Relaxed structures: amorphous SiO2/HfO2 with an oxide layer of 75% Na and 25% Ba

Each slab has the added oxide between SiO2 below and HfO2 above. Learned potentials melted, quenched and relaxed it. DFT then relaxed only its middle, for up to 12 steps.

A slab (Ba2Hf24Na6O101Si24), relaxed in r2SCAN:
157
Lattice="10.5 0 0 0 10.5 0 0 0 29" pbc="T T F"
O 5.884 4.93 5.481
O 6.747 2.186 5.567
O 7.482 9.965 5.633
O 4.007 6.961 5.766
O 6.456 7.503 5.779
O 4.28 2.982 5.93
O 2.395 1.121 6.049
O 2.08 8.963 5.974
Si 5.82 3.424 6.137
O 1.711 3.65 6.133
O 1.597 6.34 6.103
Si 5.43 6.338 6.209
Si 7.099 0.85 6.434
Si 7.484 8.54 6.445
Si 2.645 7.499 6.455
O 8.898 7.745 6.492
Si 2.865 2.581 6.57
O 9.919 5.189 6.553
Si 1.023 4.974 6.744
Si 1.762 10.338 6.804
O 0.201 0.15 7.133
O 5.765 0.5 7.333
Si 9.241 6.435 7.382
O 8.332 1.097 7.454
O 6.34 3.605 7.678
O 5.428 6.012 7.824
O 7.07 8.876 7.993
O 7.943 5.783 8.073
O 2.886 7.628 8.06
O 3.097 2.569 8.169
O 2.472 10.2 8.248
Si 9.657 0.679 8.264
O 1.308 4.886 8.346
Si 6.574 5.019 8.461
O 10.321 6.966 8.503
Si 6.027 9.979 8.584
Si 3.154 8.936 8.982
O 10.076 2.051 9.058
O 4.735 9.194 9.112
Si 2.241 3.715 9.15
O 9.461 10.155 9.513
O 6.591 0.295 9.817
O 3.306 4.654 9.963
O 6.936 4.684 10.042
Si 10.406 7.005 10.13
O 1.39 3.046 10.392
Si 10.388 2.376 10.569
O 1.372 6.456 10.626
O 2.821 8.95 10.567
O 9.251 6.011 10.714
Si 8.279 4.753 11.036
Si 2.796 5.771 11.041
O 10.238 8.377 10.971
O 9.251 3.44 11.056
O 4.005 6.826 11.248
Si 9.641 9.963 11.264
O 10.386 1.015 11.45
Si 6.484 10.312 11.362
O 5.515 8.971 11.512
Si 3.999 8.418 11.609
O 8.041 9.941 11.756
O 5.857 0.95 12.248
Na 5.595 3.129 12.426
O 7.691 4.923 12.525
O 2.467 5.126 12.474
O 3.331 8.745 13.058
O 10.235 9.752 13.144
Na 2.608 1.31 13.246
Ba 0.448 7.037 13.521
O 3.691 3.133 13.821
Si 3.067 4.583 13.918
Si 7.792 4.508 14.133
O 7.126 3.072 14.313
Ba 6.944 0.48 14.443
O 4.202 5.632 14.405
O 5.622 8.64 14.376
Si 4.067 9.171 14.494
O 9.365 4.594 14.622
O 1.7 4.659 14.816
O 3.781 0.17 14.899
O 0.662 1.713 14.934
O 7.005 5.675 14.952
Hf 0.096 10.2 15.042
Hf 5.449 6.867 15.448
O 1.097 8.569 15.369
Hf 0.226 3.472 15.624
Na 5.257 3.614 15.585
O 3.635 8.109 15.662
O 8.876 9.863 15.894
Na 2.845 1.686 16.478
O 6.656 7.606 17.041
O 6.63 0.359 17.095
O 4.621 6.037 17.093
Na 7.859 5.485 17.237
Hf 2.329 8.612 17.156
O 1.316 10.428 17.173
O 9.489 2.861 17.28
O 6.675 3.544 17.309
O 1.354 3.809 17.278
O 1.602 6.788 17.478
O 3.956 3.362 17.734
Hf 7.802 9.199 17.654
Hf 7.664 1.895 17.776
Hf 2.935 5.111 17.876
O 9.533 8.356 18.228
O 3.976 8.517 18.336
O 8.87 0.405 18.587
O 9.549 5.348 18.647
Hf 5.388 7.152 18.85
Hf 0.275 0.018 18.919
Hf 0.142 3.664 18.889
Na 5.051 10.483 18.913
Hf 5.51 3.856 18.952
Hf 0.175 6.935 18.966
O 6.666 5.469 19.35
O 1.357 8.811 19.349
O 1.056 1.822 19.37
O 6.615 2.071 19.426
O 1.472 5.184 19.448
O 4.103 5.443 19.418
O 6.707 8.752 19.359
O 0.19 0.108 21.057
O 5.442 0.105 21.059
O 0.187 3.595 21.067
O 5.437 3.595 21.061
O 0.189 7.094 21.056
O 5.44 7.096 21.054
O 2.715 0.098 21.248
O 2.711 7.092 21.245
O 7.965 0.102 21.255
O 2.711 3.594 21.261
O 7.962 3.599 21.264
O 7.962 7.1 21.252
Hf 1.595 1.845 21.547
Hf 6.847 1.849 21.549
Hf 1.595 5.343 21.546
Hf 6.847 5.348 21.544
Hf 1.599 8.846 21.534
Hf 6.85 8.85 21.542
Hf 4.181 0.095 22.638
Hf 9.434 0.099 22.642
Hf 4.182 3.593 22.644
Hf 4.18 7.093 22.634
Hf 9.431 7.098 22.639
Hf 9.431 3.598 22.65
O 0.223 1.845 23.021
O 5.471 1.847 23.018
O 5.471 5.347 23.01
O 0.221 5.35 23.018
O 0.223 8.85 23.001
O 5.471 8.846 23.006
O 3.031 1.841 23.073
O 8.283 1.848 23.078
O 3.032 5.348 23.07
O 8.281 5.353 23.072
O 3.032 8.843 23.059
O 8.284 8.849 23.07

A slab (Ba2Hf24Na6O101Si24), relaxed in r2SCAN:
157
Lattice="10.5 0 0 0 10.5 0 0 0 29" pbc="T T F"
O 0.84 8.941 5.426
O 9.098 7.178 5.669
O 5.346 7.885 5.745
O 3.725 9.862 5.689
O 8.989 4.465 5.931
O 6.382 10.398 5.88
O 1.665 0.791 5.993
O 8.192 1.866 6.086
O 4.191 5.452 6.122
O 6.791 5.821 6.146
Si 2.143 9.735 6.13
O 2.261 3.598 6.157
Si 9.937 8.491 6.205
Si 5.168 9.394 6.313
O 8.937 9.77 6.295
Si 8.383 5.905 6.415
Si 5.375 6.476 6.544
Si 7.77 0.373 6.594
Si 1.586 2.216 6.755
Si 9.028 3.075 6.783
Si 2.922 4.879 6.949
O 0.037 2.566 6.961
O 1.899 6.135 7.188
O 2.336 8.826 7.491
O 10.449 7.977 7.66
O 5.347 9.317 7.942
O 8.534 5.994 8.04
Si 1.474 7.513 7.968
O 2.355 1.893 8.142
O 5.153 6.781 8.141
O 7.542 0.557 8.189
O 5.462 2.252 8.281
O 8.458 3.424 8.281
O 3.437 4.273 8.38
Si 6.403 1.316 9.101
Na 5.51 4.277 9.116
Si 5.214 8.133 9.056
Si 2.932 2.97 9.195
Si 8.52 4.809 9.151
Na 3.128 10.488 9.336
O 1.396 7.349 9.574
O 1.514 3.423 9.875
O 3.857 8.114 9.868
O 5.414 0.242 9.997
O 9.884 4.913 10.024
O 7.265 5.067 10.115
O 6.378 8.373 10.156
O 7.249 1.917 10.406
O 3.86 2.553 10.436
O 9.847 9.001 10.495
Si 0.716 8.341 10.763
Si 0.5 4.115 10.903
O 2.078 9.256 11.129
Si 5.867 9.63 11.075
Si 3.387 8.349 11.421
O 5.414 4.29 11.654
Si 6.82 5.149 11.74
O 10.226 3.019 11.811
Si 7.002 1.42 11.931
O 1.339 5.027 11.933
Si 4.448 2.987 11.967
O 7.021 10.254 12.005
O 0.571 7.402 12.137
O 4.625 9.207 12.051
O 3.119 6.994 12.226
O 6.621 6.59 12.302
O 5.512 1.814 12.398
O 8.037 4.381 12.51
Ba 8.6 8.161 12.621
Si 1.673 6.373 12.759
O 8.165 1.845 12.932
O 3.33 3.228 13.025
Si 9.075 3.218 12.976
O 0.74 10.305 13.325
Na 1.466 1.925 13.405
Na 4.008 5.046 14.286
O 1.773 6.233 14.346
O 9.705 3.336 14.405
Na 5.452 9.362 14.512
Si 0.101 9.981 14.706
O 8.97 9.689 14.758
Na 8.224 1.409 15.236
O 4.091 7.656 15.411
O 0.47 8.469 15.376
O 6.064 0.603 15.655
O 7.124 7.699 15.684
O 0.378 0.633 15.848
Hf 2.232 7.635 16.044
O 5.257 4.968 16.175
Hf 8.907 8.373 16.411
Ba 0.389 4.304 16.461
Hf 5.581 6.883 16.63
O 2.094 6.106 17.234
O 9.363 6.594 17.266
O 2.393 9.334 17.294
O 7.503 2.517 17.444
O 7.775 9.711 17.442
Hf 6.247 0.689 17.505
O 1.891 2.277 17.542
Hf 1.031 0.408 17.721
Hf 5.972 3.974 17.811
O 6.816 5.877 17.915
O 10.23 9.183 17.944
O 4.879 2.186 18.02
O 4.357 7.337 18.272
O 5.122 9.894 18.465
O 9.679 4.22 18.718
O 9.998 1.041 18.916
O 4.384 4.438 18.915
Hf 3.162 2.606 19.018
Hf 8.49 5.927 18.952
Hf 3.462 9.199 19.049
Hf 8.676 2.578 19.138
Hf 3.01 5.948 19.06
Hf 8.758 9.702 19.184
O 2.406 0.576 19.453
O 7.449 0.783 19.586
O 7.252 4.111 19.594
O 2.01 4.217 19.609
O 7.953 7.813 19.563
O 2.156 7.687 19.675
O 3.373 2.464 21.242
O 8.621 2.475 21.233
O 3.374 5.97 21.24
O 8.624 5.961 21.233
O 3.371 9.467 21.241
O 8.619 9.463 21.232
O 0.847 2.469 21.427
O 6.095 2.469 21.428
O 0.85 5.97 21.432
O 6.098 5.967 21.426
O 0.845 9.469 21.427
O 6.093 9.469 21.429
Hf 1.964 0.718 21.723
Hf 7.21 0.718 21.716
Hf 1.967 4.218 21.724
Hf 7.218 4.218 21.719
Hf 1.966 7.719 21.725
Hf 7.213 7.718 21.715
Hf 4.632 2.466 22.823
Hf 9.879 2.468 22.817
Hf 4.635 5.966 22.822
Hf 9.879 5.965 22.819
Hf 4.629 9.466 22.824
Hf 9.877 9.466 22.816
O 0.527 0.717 23.245
O 3.338 0.717 23.195
O 5.78 0.718 23.248
O 8.587 0.719 23.181
O 0.532 4.216 23.247
O 3.343 4.219 23.194
O 5.785 4.217 23.246
O 8.59 4.22 23.194
O 0.529 7.719 23.249
O 3.341 7.719 23.197
O 5.783 7.716 23.245
O 8.589 7.715 23.185

A slab (Ba2Hf24Na6O101Si24), relaxed in r2SCAN:
157
Lattice="10.5 0 0 0 10.5 0 0 0 29" pbc="T T F"
O 9.739 0.756 5.374
O 1.187 9.284 5.503
O 9.006 8.667 5.702
O 8.738 3.546 5.801
O 8.251 6.157 5.785
Si 10.173 9.781 5.96
O 3.973 8.956 6.103
O 6.047 0.08 6.219
O 2.245 6.961 6.16
Si 9.345 2.083 6.284
O 5.645 2.652 6.31
O 3.972 4.904 6.31
O 6.487 8.022 6.372
Si 2.411 8.58 6.375
Si 8.047 7.609 6.499
Si 8.325 4.835 6.722
O 3.032 2.526 6.828
Si 5.438 9.182 6.778
Si 4.377 3.445 6.942
Si 6.451 1.424 7.022
O 0.265 2.458 6.95
O 8.058 1.578 7.145
Si 2.793 5.747 7.089
Si 1.647 2.975 7.583
O 1.712 4.614 7.561
O 6.914 4.845 7.569
O 10.213 9.863 7.581
O 9.506 5.06 7.835
O 2.159 9.079 7.911
O 8.411 7.379 8.108
O 3.34 6.514 8.401
O 5.422 9.258 8.421
O 4.755 3.789 8.502
O 0.404 7.352 8.504
Si 0.667 8.96 8.525
O 5.941 1.275 8.555
Si 9.608 6.411 8.733
O 1.731 2.239 9.012
Si 6.05 4.673 8.95
Si 5.721 10.465 9.505
O 7.357 4.133 9.871
Si 3.461 5.713 9.901
O 5.175 5.654 9.932
O 0.717 9.729 9.978
O 9.233 6.034 10.249
O 4.305 0.278 10.267
Si 1.265 3.1 10.317
O 10.179 3.642 10.304
O 2.417 4.366 10.292
Si 8.786 4.487 10.622
O 6.855 10.123 10.558
Na 6.654 7.776 10.993
O 3.066 6.699 11.082
O 1.185 1.808 11.318
Si 0.973 0.12 11.372
Si 3.997 10.208 11.737
O 4.46 8.686 11.903
O 2.416 10.252 12.03
O 8.393 4.407 12.176
O 10.344 10.222 12.409
Ba 8.151 0.928 12.541
Si 3.702 7.31 12.488
O 4.736 0.663 12.827
O 5.058 6.544 12.936
O 8.055 7.043 12.899
Na 0.343 7.76 13.086
Na 2.876 2.152 13.321
Si 8.418 5.539 13.405
O 2.572 7.433 13.583
O 0.935 2.928 13.923
O 9.949 5.325 13.976
Hf 6.31 7.397 14.296
Si 5.293 0.508 14.396
O 6.497 1.597 14.468
O 7.264 5.287 14.501
O 5.758 9.441 14.584
Si 10.463 3.901 14.705
O 9.116 3.049 15.081
O 4.042 1.086 15.271
O 8.566 0.198 15.356
Na 3.096 6.107 15.487
O 5.391 6.644 15.795
O 7.819 7.646 15.779
Ba 0.642 0.779 15.89
O 0.759 4.394 16.047
Hf 7.705 2.058 16.127
Hf 7.245 5.642 16.63
Hf 8.213 9.312 16.706
O 6.143 0.994 17.127
O 2.351 2.61 17.143
O 6.913 3.668 17.087
Na 4.986 8.515 17.091
Hf 4.078 1.569 17.287
O 9.103 5.621 17.314
O 10.03 9.329 17.427
Si 1.425 3.918 17.45
O 9.102 1.513 17.598
O 3.136 10.413 17.664
O 2.426 5.176 17.762
O 6.896 9.371 18.196
O 6.308 5.871 18.304
O 0.251 3.505 18.545
O 5.042 2.433 18.86
O 3.923 7.836 18.941
Hf 6.478 0.637 19.163
Hf 9.685 5.683 19.157
Hf 6.23 4.11 19.285
O 1.411 8.022 19.306
Hf 2.881 6.2 19.427
O 8.984 7.493 19.394
Hf 10.16 9.035 19.425
Hf 2.9 9.481 19.432
Hf 9.47 2.011 19.463
O 7.584 2.426 19.567
Na 6.496 7.632 19.714
O 1.051 0.087 19.894
O 8.521 0.109 19.892
O 4.73 10.419 19.925
O 8.104 4.912 19.988
O 4.529 5.152 19.99
O 1.071 5.52 20.017
O 2.901 3.83 21.593
O 6.389 3.827 21.596
O 9.876 3.829 21.59
O 2.91 9.081 21.585
O 6.4 9.078 21.591
O 9.891 9.079 21.588
O 2.896 1.109 21.779
O 6.394 1.109 21.788
O 9.891 1.107 21.781
O 2.898 6.356 21.789
O 6.394 6.358 21.794
O 9.893 6.355 21.788
Hf 1.143 5.249 22.073
Hf 4.646 5.243 22.082
Hf 8.14 5.242 22.079
Hf 1.145 10.498 22.066
Hf 4.647 10.494 22.069
Hf 8.142 10.493 22.072
Hf 2.893 2.579 23.174
Hf 6.391 2.58 23.181
Hf 9.888 2.58 23.173
Hf 2.901 7.834 23.173
Hf 6.399 7.834 23.18
Hf 9.897 7.832 23.174
O 1.135 3.879 23.54
O 1.151 9.132 23.537
O 4.651 9.13 23.549
O 1.141 1.439 23.591
O 4.638 1.434 23.597
O 8.143 1.434 23.599
O 4.64 3.877 23.558
O 8.134 3.877 23.557
O 1.147 6.692 23.597
O 4.646 6.688 23.605
O 8.149 6.687 23.603
O 8.147 9.129 23.551

A slab (Ba2Hf24Na6O101Si24), relaxed in r2SCAN:
157
Lattice="10.5 0 0 0 10.5 0 0 0 28" pbc="T T F"
O 8.508 2.124 5.103
O 8 7.351 5.114
O 0.157 7.94 5.07
O 2.84 7.321 5.153
O 0.565 1.267 5.257
O 5.884 2.443 5.342
O 5.411 6.386 5.318
O 2.162 9.77 5.267
O 3.276 1.653 5.474
O 7.429 4.682 5.471
O 9.048 9.944 5.468
Si 1.643 8.293 5.65
Si 9.534 1 5.736
Si 9.2 8.319 5.72
Si 7.337 3.072 5.776
Si 6.974 6.236 5.789
Si 1.981 0.748 5.882
Si 3.934 6.487 6.012
O 3.195 5.057 6.237
Si 4.66 1.943 6.292
O 4.979 0.571 7.108
O 1.437 8.235 7.247
O 9.583 1.3 7.339
O 9.196 7.953 7.322
O 7.467 2.858 7.384
O 4.41 3.12 7.381
O 7.012 6.582 7.391
O 1.915 0.639 7.528
Si 3.121 4.091 7.525
O 4.149 7.168 7.454
O 1.792 3.168 7.657
O 7.395 0.229 7.954
Si 8.22 1.629 8.142
Si 5.835 0.018 8.361
Si 8.152 7.243 8.351
Si 1.863 1.843 8.62
O 8.921 5.682 8.642
O 5.392 9.005 8.623
Si 4.258 7.901 8.847
Si 1.365 8.34 8.841
O 2.904 4.973 8.884
O 8.768 2.761 9.302
O 2.906 8.702 9.299
O 1.052 6.849 9.366
Si 9.204 4.386 9.527
O 0.339 9.364 9.525
O 0.607 1.797 9.647
O 3.151 1.867 9.645
O 7.757 7.922 9.678
Si 1.642 5.432 9.825
O 5.92 0.608 9.888
O 0.336 4.458 9.928
O 4.586 6.983 10.158
O 8.584 10.443 10.416
O 8.305 4.577 10.895
Si 9.96 9.663 10.886
Si 7.124 0.336 11.037
Na 4.552 9.425 11.17
Si 0.404 1.965 11.268
Si 3.294 1.982 11.305
O 2.406 5.682 11.259
Si 3.801 6.518 11.549
O 7.281 1.853 11.583
O 0.258 0.393 11.712
O 4.502 3.043 11.664
O 1.819 2.561 11.818
Si 8.069 3.233 11.813
O 9.933 8.463 11.919
O 3.567 0.609 12.045
O 9.656 2.761 12.006
Ba 7.404 7.209 12.028
O 6.593 9.832 12.143
O 4.889 5.539 12.307
O 3.55 7.763 12.491
Si 5.265 3.995 12.743
O 6.911 3.918 12.788
Na 0.183 6.541 13.019
Ba 1.876 9.637 13.409
Na 5.384 0.819 13.451
O 8.675 6.287 13.99
O 4.716 3.735 14.227
Na 3.615 6.178 14.582
O 1.458 7.21 14.787
O 6.809 1.795 15.226
O 3.978 0.897 15.315
Na 7.662 10.05 15.289
Hf 8.254 6.269 15.816
O 9.449 0.817 15.873
Hf 5.06 2.646 15.905
O 6.373 6.979 15.863
O 1.517 9.917 16.042
O 9.149 4.464 16.396
O 9.441 7.886 16.404
Hf 8.296 2.449 16.492
Hf 1.173 7.91 16.5
O 5.857 9.738 16.748
O 3.434 3.612 16.761
O 6.496 3.814 16.84
O 3.335 8.16 16.779
Hf 3.571 10.409 16.909
Hf 0.258 0.544 17.328
Hf 5.252 7.856 17.302
O 10.174 2.488 17.676
O 4.744 1.388 17.85
O 2.168 1.086 17.867
O 0.53 6.428 17.947
O 7.683 1.384 17.991
O 8.07 6.297 18.112
Hf 10.051 4.431 18.292
O 0.345 9.213 18.29
Hf 3.1 2.815 18.471
O 5.122 6.324 18.457
Hf 9.363 7.787 18.468
Hf 6.379 0.091 18.569
Hf 6.443 4.855 18.573
Na 2.826 6.093 18.738
O 7.963 9.129 18.949
O 1.419 3.893 19.015
O 4.824 9.179 18.959
O 4.782 3.758 19.128
O 8.258 3.926 19.079
O 2.96 5.243 20.69
O 6.457 5.25 20.688
O 9.958 5.244 20.685
O 2.961 10.492 20.689
O 6.458 10.499 20.686
O 9.955 10.495 20.686
O 2.958 2.714 20.882
O 6.457 2.722 20.88
O 9.959 2.717 20.882
O 2.958 7.964 20.883
O 6.458 7.972 20.886
O 9.958 7.967 20.877
Hf 1.209 3.831 21.171
Hf 4.707 3.835 21.171
Hf 8.208 3.835 21.169
Hf 1.208 9.081 21.168
Hf 4.706 9.084 21.173
Hf 8.209 9.085 21.169
Hf 2.957 1.245 22.273
Hf 6.457 1.249 22.27
Hf 9.956 1.246 22.271
Hf 2.957 6.495 22.275
Hf 6.457 6.498 22.274
Hf 9.957 6.497 22.269
O 1.208 5.201 22.643
O 4.709 5.202 22.646
O 8.208 5.203 22.642
O 1.206 10.451 22.64
O 4.709 10.453 22.646
O 8.208 10.453 22.644
O 1.208 2.392 22.701
O 4.707 2.394 22.697
O 8.207 2.396 22.695
O 1.205 7.643 22.698
O 4.705 7.644 22.701
O 8.211 7.645 22.696

A slab (Ba2Hf24Na6O101Si24), relaxed in r2SCAN:
157
Lattice="10.5 0 0 0 10.5 0 0 0 29" pbc="T T F"
O 2.934 7.616 5.317
O 2.021 5.082 5.47
O 2.283 10.496 5.685
O 10.009 3.853 5.836
O 4.697 5.555 5.875
Si 3.159 6.142 6.001
O 1.854 2.555 6.09
O 7.084 4.106 6.091
Si 2.674 8.983 6.199
Si 1.091 3.98 6.269
O 6.705 0.15 6.449
O 9.384 10.019 6.645
Si 2.622 1.268 6.669
O 4.266 1.364 6.656
Si 8.585 3.684 6.682
Si 6.032 5.204 6.765
O 4.204 9.258 6.776
O 8.49 2.088 7.026
O 6.965 6.523 7.018
O 1.292 8.655 7.03
Si 5.177 0.056 7.055
Si 8.154 0.487 7.177
O 9.471 7.399 7.249
Si 10.236 8.835 7.441
O 2.877 6.383 7.588
O 1.141 4.42 7.835
O 8.774 4.814 7.862
Si 8.352 6.4 7.881
O 2.164 1.002 8.228
O 5.543 4.683 8.238
O 5.476 10.496 8.618
Si 2.068 5.465 8.651
O 8.065 0.122 8.755
O 10.206 9.215 9.022
O 3.099 4.539 9.505
O 1.283 6.574 9.509
O 8.394 6.696 9.479
Si 4.716 4.882 9.611
Si 2.219 0.573 9.828
O 4.733 6.475 9.851
Si 9.033 10.061 9.91
O 1.876 9.406 10.166
Si 5.112 10.44 10.178
O 3.749 0.75 10.344
Si 1.417 7.867 10.542
O 4.844 8.914 10.583
O 1.42 1.554 10.744
O 5.285 3.987 10.813
O 8.234 8.928 10.754
Si 8.809 7.43 10.87
O 9.495 0.666 10.952
O 6.227 0.571 11.147
Si 4.37 7.488 11.052
O 10.436 7.609 11.255
O 2.753 7.377 11.426
Ba 1.337 3.813 11.846
O 8.015 6.665 12.049
O 5.228 6.981 12.307
Si 5.16 3.873 12.463
Na 1.599 0.111 12.606
Si 9.482 1.042 12.599
Si 6.468 1.087 12.671
O 7.962 1.666 12.798
O 5.449 2.338 12.958
O 10.398 2.292 13.035
O 3.701 4.249 12.995
O 6.391 4.802 13.036
Si 6.649 6.428 12.967
O 9.861 10.228 13.422
O 3.07 9.447 13.697
O 6.266 10.436 13.777
Na 8.649 8.438 14.131
Ba 3.274 6.696 14.321
O 6.799 7.154 14.333
Na 8.874 3.277 14.603
O 0.974 5.846 14.623
Na 3.636 2.672 14.904
Si 3.176 9.705 15.25
Na 0.437 9.843 15.445
Hf 6.424 10.294 15.745
O 2.725 0.677 15.801
Si 10.476 6.199 15.808
O 9.17 5.226 15.877
O 9.973 7.759 15.938
O 4.66 9.227 15.921
O 7.694 1.369 15.973
O 2.376 8.529 16.055
O 5.095 4.127 16.192
Na 6.995 6.09 16.15
O 7.689 9.042 16.474
O 5.104 1.16 16.634
Hf 6.265 2.705 17.066
O 8.041 3.452 17.206
O 0.44 5.908 17.413
O 2.861 6.423 17.447
O 2.838 3.114 17.623
O 10.064 10.324 17.569
O 5.348 6.607 17.746
Hf 3.798 8.257 17.669
Hf 9.098 8.419 17.706
Hf 3.421 1.146 17.847
Hf 8.944 1.536 17.772
O 10.418 3.042 17.797
Hf 4.19 4.905 17.843
Hf 9.223 4.833 18.026
O 8.152 6.625 18.129
O 2.56 9.898 18.234
O 7.181 1.141 18.563
O 5.492 3.554 18.697
O 5.472 9.08 18.67
O 0.354 8.241 18.988
Hf 1.387 3.344 19.127
Hf 1.514 6.583 19.12
Hf 6.488 7.329 19.305
Hf 0.804 10.215 19.389
O 4.599 1.066 19.532
O 2.021 1.469 19.5
O 2.816 4.858 19.458
O 7.931 8.91 19.473
O 9.854 1.293 19.641
O 3.224 7.808 19.584
O 8.101 4.23 19.738
O 0.123 4.981 19.695
Hf 6.27 10.376 20.216
O 5.361 5.538 20.436
Hf 6.318 3.562 20.572
O 7.755 6.666 20.866
O 7.066 1.789 21.055
O 5.725 8.16 21.074
O 2.198 9.968 21.072
O 1.833 3.324 21.198
O 2.052 6.584 21.212
O 10.209 9.943 21.196
Hf 3.409 1.332 21.334
O 10.095 6.802 21.45
Hf 9.015 1.189 21.486
O 4.458 3.15 21.487
Hf 3.352 4.945 21.512
Hf 9.048 5.012 21.452
Hf 3.64 8.368 21.521
O 9.704 3.108 21.691
O 4.636 10.292 21.759
Hf 8.711 8.311 21.857
O 7.708 10.105 21.855
O 7.139 4.524 22.231
Hf 6.266 6.388 22.311
O 4.27 6.535 22.572
Hf 1.016 10.041 22.785
Hf 0.841 3.156 22.892
Hf 0.955 6.694 22.911
O 2.229 1.373 22.997
O 10.224 1.191 23.179
O 2.221 4.799 23.22
O 10.245 4.982 23.232
O 2.309 8.42 23.151
O 7.541 7.515 23.262
O 10.282 8.452 23.336

A slab (Ba2Hf24Na6O101Si24), relaxed in r2SCAN:
157
Lattice="10.5 0 0 0 10.5 0 0 0 29" pbc="T T F"
O 0.076 7.246 5.388
O 2.615 6.814 5.564
O 7.717 6.801 5.917
O 3.907 4.44 5.968
O 1.752 9.341 6.03
O 5.443 2.107 6.055
O 6.523 4.466 6.106
Si 1.427 7.761 6.14
O 3.986 0.092 6.214
O 5.176 6.732 6.206
Si 9.23 7.217 6.317
Si 3.738 6.014 6.396
O 6.92 10.473 6.4
Si 5.208 3.607 6.532
O 9.103 8.836 6.503
Si 5.449 0.635 6.734
Si 6.545 5.991 6.673
Si 2.524 10.424 6.962
O 1.488 1.186 7.187
Si 8.323 10.082 7.171
O 9.348 0.839 7.373
O 10.342 3.313 7.402
O 9.539 5.99 7.361
O 1.266 7.563 7.756
Si 0.108 1.765 7.882
O 3.376 6.123 7.981
O 5.057 3.62 8.148
Si 10.142 4.735 8.182
O 6.45 5.825 8.324
O 5.37 0.556 8.353
O 2.964 9.984 8.48
O 7.96 9.428 8.597
O 1.083 5.178 8.792
Si 2.001 6.512 8.752
Si 5.653 4.68 9.211
Si 4.172 0.146 9.359
O 0.329 1.549 9.484
O 9.283 4.391 9.494
O 6.758 3.703 9.874
O 3.623 1.408 10.125
O 2.374 7.226 10.173
Si 8.216 9.273 10.182
O 0.867 9.379 10.166
O 4.723 5.199 10.421
O 8.745 7.734 10.358
O 4.733 9.644 10.533
Si 0.22 0.331 10.55
Na 5.465 7.506 10.586
O 9.16 10.47 10.7
Na 2.337 2.782 11.142
Si 9.502 4.092 11.079
Si 1.475 8.214 11.114
O 6.392 1.335 11.25
Si 6.906 2.853 11.222
O 6.984 9.292 11.202
O 8.492 2.886 11.553
Si 5.789 10.351 11.638
O 0.439 3.863 11.664
Si 9.245 7.008 11.713
O 0.357 7.214 11.743
O 8.86 5.45 11.813
O 0.883 0.764 11.966
Si 4.97 4.971 12.069
O 6.095 3.768 12.316
O 2.177 8.989 12.393
O 5.398 6.38 12.631
O 3.63 4.314 12.747
O 8.613 7.663 13.054
Si 1.283 10.2 13.16
O 5.386 10.273 13.156
Na 4.228 8.26 13.624
O 10.412 9.454 13.613
Na 6.945 5.472 14.143
Ba 0.26 4.306 14.157
Si 9.586 8.22 14.244
O 1.852 0.516 14.398
Si 3.686 4.468 14.421
O 2.986 5.935 14.643
Ba 6.209 1.88 14.876
O 10.381 6.936 14.881
O 5.144 4.231 15.002
O 2.679 3.35 15.064
O 8.308 3.778 15.057
O 8.736 8.682 15.541
O 1.992 8.639 15.616
Hf 2.355 6.843 16.289
Hf 1.706 10.408 16.36
Hf 9.305 7.197 16.79
O 3.455 0.242 17.033
O 1.074 1.85 16.99
Hf 8.356 4.018 16.961
O 10.041 5.171 16.952
Hf 2.651 3.098 17.103
O 7.637 6.023 17.069
O 2.118 5.018 17.194
O 7.523 2.114 17.26
O 3.937 7.17 17.313
O 0.705 7.264 17.709
O 4.244 2.467 18.03
O 0.53 10.072 18.148
O 8.63 7.969 18.511
O 9.64 3.246 18.609
Hf 0.652 5.069 18.741
Hf 4.109 0.561 18.91
O 7.209 4.24 18.877
O 5.209 9.305 18.915
Hf 0.496 1.665 19.001
O 1.7 3.403 18.997
Hf 7.576 6.251 19.123
Hf 7.647 2.29 19.221
Hf 4.145 7.715 19.183
Hf 0.831 8.407 19.345
Na 7.423 9.652 19.319
O 2.625 9.028 19.38
Na 4.509 3.979 19.632
O 5.964 1.206 19.721
O 2.076 6.402 19.717
O 5.671 6.396 19.743
O 2.317 1.034 19.767
O 9.174 0.968 19.756
O 9.475 5.902 19.768
O 0.558 2.398 21.396
O 4.048 2.398 21.395
O 7.554 2.393 21.393
O 0.561 7.645 21.377
O 4.044 7.646 21.378
O 7.554 7.64 21.374
O 0.556 5.116 21.588
O 4.056 5.117 21.588
O 7.556 5.111 21.579
O 0.559 10.37 21.578
O 4.054 10.37 21.578
O 7.556 10.366 21.572
Hf 2.306 0.989 21.876
Hf 5.806 0.983 21.871
Hf 9.307 0.983 21.871
Hf 2.306 6.233 21.867
Hf 5.807 6.228 21.862
Hf 9.306 6.227 21.862
Hf 0.556 3.646 22.983
Hf 4.056 3.647 22.982
Hf 7.556 3.644 22.979
Hf 0.558 8.893 22.963
Hf 4.054 8.895 22.964
Hf 7.556 8.892 22.958
O 5.806 2.348 23.348
O 2.304 7.601 23.342
O 5.804 7.599 23.329
O 9.307 7.596 23.33
O 9.306 2.346 23.351
O 2.305 2.351 23.358
O 2.306 4.795 23.401
O 5.809 4.793 23.401
O 9.302 4.791 23.4
O 2.306 10.043 23.395
O 5.808 10.039 23.39
O 9.305 10.036 23.388
